Relaxed structures: Al0.5625Ga0.4375As0.8125P0.1875/Al0.5Ga0.5As on GaAs(001)

Each layer is strained to the substrate's lattice, and an alloy is one quasirandom cell.

A superlattice of the two layers (Al27As43Ga21P5), relaxed in r2SCAN:
96
Lattice="7.9917 0 0 0 7.9917 0 0 0 33.7628" pbc="T T T"
Al 4.041 0.003 0.723
Al 7.946 0.012 0.735
Al 0.002 3.981 0.697
Ga 3.995 3.994 0.689
As 2.006 0.008 2.095
P 5.985 0.009 2.1
As 2.002 3.986 2.118
As 5.99 3.989 2.1
Al 2.047 1.985 3.537
Ga 5.951 1.961 3.491
Al 2.002 6.004 3.502
Al 5.989 6.035 3.454
P 4.013 1.977 4.889
As 7.98 1.978 4.884
As 4.011 6.011 4.889
As 7.976 6.013 4.884
Ga 4.007 3.949 6.235
Al 4.042 0.042 6.288
Al 7.945 0.003 6.324
Ga 7.983 3.992 6.27
As 2.007 0.006 7.664
P 5.985 0.007 7.669
As 2.007 3.991 7.67
As 5.987 3.989 7.67
Ga 5.993 1.955 9.041
Ga 5.985 6.038 9.035
Ga 1.997 1.991 9.087
Al 2.002 6.006 9.08
As 4.011 1.978 10.478
As 7.974 1.982 10.48
As 4.008 6.015 10.478
As 7.975 6.01 10.481
Al 4.041 0.001 11.922
Al 7.945 0.008 11.925
Ga 4.011 3.995 11.859
Al 7.978 3.988 11.87
As 2.003 0.009 13.288
P 5.987 0.01 13.295
As 2.004 3.986 13.271
As 5.988 3.989 13.294
Al 5.991 6.037 14.648
Al 2.047 2 14.712
Ga 5.946 1.959 14.689
Al 2 5.991 14.674
P 4.003 1.991 16.073
As 7.988 1.99 16.068
As 4.003 6.001 16.068
As 7.985 6.002 16.069
Ga 4.01 3.956 17.438
Al 0.001 0.001 17.49
Ga 3.998 0.042 17.454
Ga 7.982 3.993 17.473
As 2.007 0.011 18.888
As 5.987 0.013 18.888
As 2.009 3.986 18.868
As 5.986 3.983 18.887
Al 2.002 2.003 20.304
Al 5.991 1.998 20.317
Al 2.01 5.989 20.282
Ga 5.981 5.992 20.289
As 0.003 1.999 21.721
As 3.994 1.998 21.727
As 0.004 5.994 21.698
As 3.993 5.994 21.72
Al 0 4.002 23.126
Ga 3.997 4 23.144
Al 0 7.986 23.131
Al 3.996 7.99 23.142
As 1.996 -0.001 24.551
As 1.993 3.996 24.551
As 5.999 3.997 24.551
As 5.996 7.99 24.551
Al 1.997 1.998 25.968
Ga 5.993 2 25.973
Ga 1.998 5.991 25.97
Ga 5.993 5.991 25.972
As 0.003 1.997 27.387
As 3.992 1.999 27.386
As 0.001 5.995 27.387
As 3.995 5.992 27.386
Al 7.99 -0.001 28.801
Ga 0.002 3.998 28.801
Ga 3.994 3.998 28.806
Ga 3.998 7.989 28.8
As 1.996 3.997 30.235
As 5.995 3.995 30.217
As 1.995 7.989 30.216
As 5.996 7.991 30.218
Al 1.999 1.987 31.639
Al 5.992 1.998 31.632
Al 1.993 6.003 31.645
Ga 5.995 5.99 31.637
As 4.001 1.987 33.048
As 7.986 1.986 33.048
As 3.999 6.005 33.054
As 7.987 6.002 33.074
